Relaxed structures from a DFT study of the 180° domain wall on (11-20) in wurtzite MgS

They can include metastable forms and reference structures, such as a clean host or a free molecule. Learned potentials proposed many of the starting structures, and made any amorphous part.

The unit cell (MgS), relaxed in r2SCAN+rVV10:
{"group": "P6_3mc", "cell": {"a": 4.018, "c": 6.437}, "sites": [["Mg", "2b", "1/3", "2/3", 0.0596], ["S", "2b", "1/3", "2/3", 0.4404]]}

The unit cell (MgS), relaxed in LDA:
{"group": "P6_3mc", "cell": {"a": 3.986, "c": 6.361}, "sites": [["Mg", "2b", "1/3", "2/3", 0.0591], ["S", "2b", "1/3", "2/3", 0.4409]]}

The unit cell (MgS), relaxed in HSE06:
{"group": "P6_3mc", "cell": {"a": 4.031, "c": 6.45}, "sites": [["Mg", "2b", "1/3", "2/3", 0.0595], ["S", "2b", "1/3", "2/3", 0.4405]]}

The unit cell (MgS), relaxed in r2SCAN:
{"group": "P6_3mc", "cell": {"a": 4.028, "c": 6.456}, "sites": [["Mg", "2b", "1/3", "2/3", 0.0597], ["S", "2b", "1/3", "2/3", 0.4403]]}

The unit cell (MgS), relaxed in PBEsol:
{"group": "P6_3mc", "cell": {"a": 4.026, "c": 6.422}, "sites": [["Mg", "2b", "1/3", "2/3", 0.059], ["S", "2b", "1/3", "2/3", 0.441]]}
